Relaxed structures: I4/mmm Sr4As2O(001) on P-43m Cu3VSe4(100)

5 cells of Sr4As2O(001) on 4 of Cu3VSe4(100), with [120] along [001]; the film is strained by +2.5% and +2.5% in the plane and −1.0% along its normal. The learned potential PET-MAD placed the film on the substrate, for up to three pairs of terminations. DFT then relaxed up to 6 Å on each side of the interface, with the rest of the substrate held and the rest of the film rigid, and the same atoms of each slab alone.

The interface (30 As, 48 Cu, 15 O, 64 Se, 60 Sr and 16 V atoms), relaxed in r2SCAN+rVV10:
233
Lattice="0 11.0929 0 -11.0929 0 0 0 0 60.48" pbc="T T F"
Cu -8.329 2.769 7.809
Cu -2.782 8.315 7.809
Se -4.089 1.456 8.899
Se -1.466 4.08 8.902
Se -9.635 7.002 8.899
Se -7.012 9.626 8.902
Se -9.717 1.379 8.956
Se -6.934 4.156 8.956
Se -4.17 6.925 8.956
Se -1.387 9.703 8.956
Cu -2.82 0.016 10.291
Cu -5.531 2.723 10.29
V -2.777 2.768 10.265
Cu -0.021 2.81 10.293
Cu -2.738 5.523 10.29
Cu -8.366 5.563 10.291
Cu -11.078 8.27 10.29
V -8.323 8.315 10.265
Cu -5.568 8.357 10.293
Cu -8.285 11.07 10.29
V -8.325 2.768 10.351
V -2.778 8.314 10.351
Se -1.421 1.412 11.646
Se -4.135 4.123 11.645
Se -6.967 6.958 11.646
Se -9.681 9.669 11.645
Se -6.968 1.41 11.667
Se -9.681 4.126 11.667
Se -1.422 6.956 11.667
Se -4.134 9.673 11.667
Cu -8.32 2.773 13.073
Cu -2.773 2.773 13.073
Cu -8.32 8.32 13.073
Cu -2.773 8.32 13.073
Se -9.678 1.415 14.489
Se -4.131 1.415 14.489
Se -6.962 4.131 14.489
Se -1.415 4.131 14.489
Se -9.678 6.962 14.489
Se -4.131 6.962 14.489
Se -6.962 9.678 14.489
Se -1.415 9.678 14.489
Cu -8.32 0 15.847
Cu -2.773 0 15.847
V -8.32 2.773 15.847
Cu -5.546 2.773 15.847
V -2.773 2.773 15.847
Cu 0 2.773 15.847
Cu -8.32 5.546 15.847
Cu -2.773 5.546 15.847
V -8.32 8.32 15.847
Cu -5.546 8.32 15.847
V -2.773 8.32 15.847
Cu 0 8.32 15.847
Se -6.962 1.415 17.204
Se -1.415 1.415 17.204
Se -9.678 4.131 17.204
Se -4.131 4.131 17.204
Se -6.962 6.962 17.204
Se -1.415 6.962 17.204
Se -9.678 9.678 17.204
Se -4.131 9.678 17.204
Cu -8.32 2.773 18.62
Cu -2.773 2.773 18.62
Cu -8.32 8.32 18.62
Cu -2.773 8.32 18.62
Se -9.678 1.415 20.035
Se -4.131 1.415 20.035
Se -6.962 4.131 20.035
Se -1.415 4.131 20.035
Se -9.678 6.962 20.035
Se -4.131 6.962 20.035
Se -6.962 9.678 20.035
Se -1.415 9.678 20.035
Cu -8.32 0 21.393
Cu -2.773 0 21.393
V -8.32 2.773 21.393
Cu -5.546 2.773 21.393
V -2.773 2.773 21.393
Cu 0 2.773 21.393
Cu -8.32 5.546 21.393
Cu -2.773 5.546 21.393
V -8.32 8.32 21.393
Cu -5.546 8.32 21.393
V -2.773 8.32 21.393
Cu 0 8.32 21.393
Se -6.962 1.415 22.751
Se -1.415 1.415 22.751
Se -9.678 4.131 22.751
Se -4.131 4.131 22.751
Se -6.962 6.962 22.751
Se -1.415 6.962 22.751
Se -9.678 9.678 22.751
Se -4.131 9.678 22.751
Cu -2.808 2.725 24.147
Cu -8.398 2.699 24.155
Cu -8.291 8.347 24.17
Cu -2.714 8.393 24.166
Se -7.031 4.098 25.528
Se -1.446 4.103 25.531
Se -4.166 7.097 25.545
Se -4.136 1.345 25.577
Se -9.767 1.368 25.62
Se -9.643 6.953 25.558
Se -7.004 9.732 25.638
Se -1.378 9.738 25.625
Cu -5.614 2.703 26.843
Cu -2.828 5.582 26.777
V -8.365 2.733 26.896
V -2.854 2.812 26.887
Cu -8.331 5.518 26.949
Cu -11.089 8.269 26.906
V -8.317 8.286 26.942
V -2.751 8.353 26.942
Cu -2.784 0.016 27.032
Cu -0.051 2.801 26.976
Cu -5.513 8.455 26.988
Cu -8.432 11.041 27.039
Se -4.261 4.238 28.135
Se -1.411 6.864 28.176
Se -7.043 1.47 28.314
Se -6.923 6.986 28.305
Se -1.535 1.571 28.433
Se -9.651 4.091 28.351
Se -9.704 9.481 28.466
Se -4.001 9.594 28.467
Cu -2.655 3.351 29.558
Cu -8.951 7.398 29.613
Sr -6.939 4.38 30.071
Sr -7.123 9.982 30.252
Sr -10.667 2.719 31.082
Sr -1.65 7.792 31.069
Sr -3.528 0.661 31.18
As -9.285 6.206 31.569
As -7.056 1.766 31.686
As -4.745 8.714 31.728
As -0.559 10.787 31.726
As -2.525 3.957 31.755
Sr -9.276 0.679 33.749
O -10.383 2.951 33.738
Sr -3.806 6.289 33.69
Sr -7.053 7.405 33.68
O -1.528 7.421 33.676
Sr -10.332 8.54 33.695
Sr -4.874 3.006 33.773
Sr -8.161 4.08 33.828
Sr -0.41 5.21 33.754
O -3.747 0.776 33.88
Sr -5.973 10.729 33.902
Sr -1.512 1.845 33.961
Sr -2.625 9.635 33.953
O -5.971 5.199 34.095
O -8.162 9.599 34.093
As -7.065 1.86 35.961
As -2.628 4.079 35.961
As -9.284 6.298 35.961
As -4.847 8.516 35.961
As -0.41 10.735 35.961
Sr -3.739 0.751 36.574
Sr -10.395 2.97 36.574
Sr -5.957 5.188 36.574
Sr -1.52 7.407 36.574
Sr -8.176 9.626 36.574
Sr -7.068 1.861 39.059
Sr -2.631 4.08 39.059
Sr -9.287 6.299 39.059
Sr -4.849 8.517 39.059
Sr -0.412 10.736 39.059
As -3.739 0.75 39.673
As -10.394 2.969 39.673
As -5.957 5.188 39.673
As -1.52 7.406 39.673
As -8.176 9.625 39.673
O -7.066 1.862 41.849
Sr -1.522 1.861 41.85
Sr -8.177 4.08 41.85
O -2.629 4.081 41.849
O -9.285 6.299 41.849
Sr -3.74 6.298 41.85
Sr -10.396 8.517 41.85
O -4.848 8.518 41.849
Sr -5.959 10.735 41.85
O -0.411 10.737 41.849
Sr -9.284 0.751 41.852
Sr -4.847 2.969 41.852
Sr -0.41 5.188 41.852
Sr -7.066 7.407 41.852
Sr -2.628 9.625 41.852
As -3.737 0.751 44.03
As -10.393 2.97 44.03
As -5.956 5.188 44.03
As -1.519 7.407 44.03
As -8.175 9.625 44.03
Sr -7.067 1.861 44.643
Sr -2.63 4.079 44.643
Sr -9.285 6.298 44.643
Sr -4.848 8.516 44.643
Sr -0.411 10.735 44.643
Sr -3.74 0.752 47.127
Sr -10.396 2.971 47.127
Sr -5.959 5.189 47.127
Sr -1.522 7.408 47.127
Sr -8.177 9.626 47.127
As -7.066 1.86 47.742
As -2.629 4.078 47.742
As -9.285 6.297 47.742
As -4.848 8.515 47.742
As -0.411 10.734 47.742
Sr -9.288 0.751 49.947
Sr -1.519 1.86 49.948
Sr -4.85 2.97 49.947
Sr -8.175 4.078 49.948
Sr -0.413 5.188 49.947
Sr -3.737 6.297 49.948
Sr -7.069 7.407 49.947
Sr -10.393 8.515 49.948
Sr -2.632 9.626 49.947
Sr -5.956 10.734 49.948
O -3.737 0.75 50.044
O -10.393 2.969 50.044
O -5.955 5.188 50.044
O -1.518 7.406 50.044
O -8.174 9.625 50.044
As -7.065 1.852 52.112
As -2.628 4.071 52.112
As -9.283 6.289 52.112
As -4.846 8.508 52.112
As -0.409 10.726 52.112
Sr -3.739 0.758 52.623
Sr -10.395 2.977 52.623
Sr -5.957 5.196 52.623
Sr -1.52 7.414 52.623
Sr -8.176 9.633 52.623

The strained slab of I4/mmm Sr4As2O(001) alone (30 As, 15 O and 60 Sr atoms), relaxed in r2SCAN+rVV10:
105
Lattice="0 11.0929 0 -11.0929 0 0 0 0 35.84" pbc="T T F"
Sr -3.772 0.748 7.17
Sr -10.434 2.964 7.17
Sr -6.002 5.18 7.168
Sr -1.563 7.417 7.169
Sr -8.218 9.63 7.169
As -7.11 1.848 7.667
As -2.671 4.062 7.667
As -9.324 6.285 7.666
As -4.883 8.507 7.666
As -0.451 10.722 7.667
O -3.779 0.743 9.729
O -10.435 2.961 9.727
O -5.998 5.179 9.723
O -1.56 7.399 9.724
O -8.216 9.618 9.724
Sr -9.327 0.743 9.83
Sr -1.561 1.852 9.829
Sr -4.891 2.96 9.826
Sr -8.217 4.072 9.828
Sr -0.453 5.18 9.822
Sr -3.778 6.287 9.823
Sr -7.105 7.399 9.822
Sr -10.432 8.504 9.826
Sr -2.671 9.617 9.831
Sr -5.996 10.725 9.825
As -7.106 1.852 12.038
As -2.669 4.071 12.038
As -9.325 6.289 12.038
As -4.888 8.508 12.038
As -0.451 10.726 12.038
Sr -3.78 0.743 12.652
Sr -10.435 2.962 12.652
Sr -5.998 5.18 12.652
Sr -1.561 7.399 12.652
Sr -8.217 9.617 12.652
Sr -7.109 1.853 15.136
Sr -2.672 4.072 15.136
Sr -9.328 6.29 15.136
Sr -4.89 8.509 15.136
Sr -0.453 10.727 15.136
As -3.78 0.742 15.751
As -10.435 2.961 15.751
As -5.998 5.179 15.751
As -1.561 7.398 15.751
As -8.217 9.617 15.751
Sr -9.325 0.743 17.929
O -7.107 1.854 17.926
Sr -1.562 1.853 17.928
Sr -4.888 2.961 17.929
Sr -8.218 4.071 17.928
O -2.67 4.073 17.926
Sr -0.451 5.18 17.929
O -9.326 6.291 17.926
Sr -3.781 6.29 17.928
Sr -7.107 7.398 17.929
Sr -10.437 8.508 17.928
O -4.889 8.51 17.926
Sr -2.669 9.617 17.929
Sr -6 10.727 17.928
O -0.452 10.728 17.926
As -3.778 0.743 20.107
As -10.434 2.962 20.107
As -5.997 5.18 20.107
As -1.56 7.399 20.107
As -8.216 9.617 20.107
Sr -7.107 1.852 20.721
Sr -2.67 4.071 20.721
Sr -9.326 6.289 20.721
Sr -4.889 8.508 20.721
Sr -0.452 10.727 20.721
Sr -3.781 0.744 23.205
Sr -10.437 2.962 23.205
Sr -6 5.181 23.205
Sr -1.562 7.4 23.205
Sr -8.218 9.618 23.205
As -7.107 1.852 23.82
As -2.67 4.07 23.82
As -9.326 6.289 23.82
As -4.889 8.507 23.82
As -0.452 10.726 23.82
Sr -9.328 0.743 26.024
Sr -1.56 1.851 26.025
Sr -4.891 2.962 26.024
Sr -8.216 4.07 26.025
Sr -0.454 5.18 26.024
Sr -3.778 6.289 26.025
Sr -7.11 7.399 26.024
Sr -10.434 8.507 26.025
Sr -2.673 9.617 26.024
Sr -5.997 10.726 26.025
O -3.778 0.742 26.122
O -10.434 2.961 26.122
O -5.996 5.179 26.122
O -1.559 7.398 26.122
O -8.215 9.616 26.122
As -7.106 1.844 28.19
As -2.668 4.063 28.19
As -9.324 6.281 28.19
As -4.887 8.5 28.19
As -0.45 10.718 28.19
Sr -3.78 0.75 28.7
Sr -10.435 2.969 28.7
Sr -5.998 5.187 28.7
Sr -1.561 7.406 28.7
Sr -8.217 9.625 28.7
